Relaxed structures from a DFT study of a free-standing 0.27 nm thick (11-20) film of Ru (P63/mmc); 2 atomic layers

They can include metastable forms, forms that only their symmetry keeps from distorting, and reference structures, such as a clean host or a free molecule. Many lattices were held, and may come from another functional.

A film (4 Ru atoms), relaxed in PBEsol:
4
Lattice="4.2646 0 0 0 4.6915 0 0 0 16.4" pbc="T T F"
Ru 0.933 1.444 7.65
Ru 3.383 3.272 7.649
Ru 3.066 0.926 8.636
Ru 1.25 3.789 8.637

A film (4 Ru atoms), relaxed in PBEsol:
4
Lattice="4.2646 0 0 0 4.6915 0 0 0 16.4" pbc="T T F"
Ru 1.066 1.392 7.694
Ru 3.198 3.299 7.694
Ru 3.198 0.953 8.706
Ru 1.066 3.738 8.706

A film (4 Ru atoms), relaxed in r2SCAN:
4
Lattice="4.2646 0 0 0 4.6915 0 0 0 16.4" pbc="T T F"
Ru 0.926 1.437 7.642
Ru 3.39 3.278 7.642
Ru 3.058 0.932 8.644
Ru 1.258 3.783 8.644

A film (4 Ru atoms, net moment 1.4 μB), relaxed in r2SCAN:
4
Lattice="4.2646 0 0 0 4.6915 0 0 0 16.4" pbc="T T F"
Ru 0.926 1.451 7.642
Ru 3.39 3.264 7.642
Ru 3.058 0.918 8.644
Ru 1.257 3.797 8.644
